Relaxed crystal structures

Cs2AuAlF6 (I4/mmm), relaxed in r2SCAN:
{"group": "I4/mmm", "cell": {"a": 6.743, "c": 7.889}, "sites": [["Al", "2a", 0, 0, 0], ["Au", "2b", 0, 0, 0.5], ["Cs", "4d", 0, 0.5, 0.25], ["F", "4e", 0, 0, 0.2421], ["F", "8h", 0.1866, 0.1866, 0]]}

CsMgAlF6 (F-43m), relaxed in r2SCAN:
{"group": "F-43m", "cell": {"a": 7.948}, "sites": [["Al", "4a", 0, 0, 0], ["Mg", "4b", 0.5, 0.5, 0.5], ["Cs", "4c", 0.25, 0.25, 0.25], ["F", "24f", 0.2337, 0, 0]]}

CsAlF3 (Fm-3m), relaxed in r2SCAN:
{"group": "Fm-3m", "cell": {"a": 8.894}, "sites": [["Al", "4a", 0, 0, 0], ["Al", "4b", 0.5, 0.5, 0.5], ["Cs", "8c", 0.25, 0.25, 0.25], ["F", "24e", 0.2055, 0, 0]]}
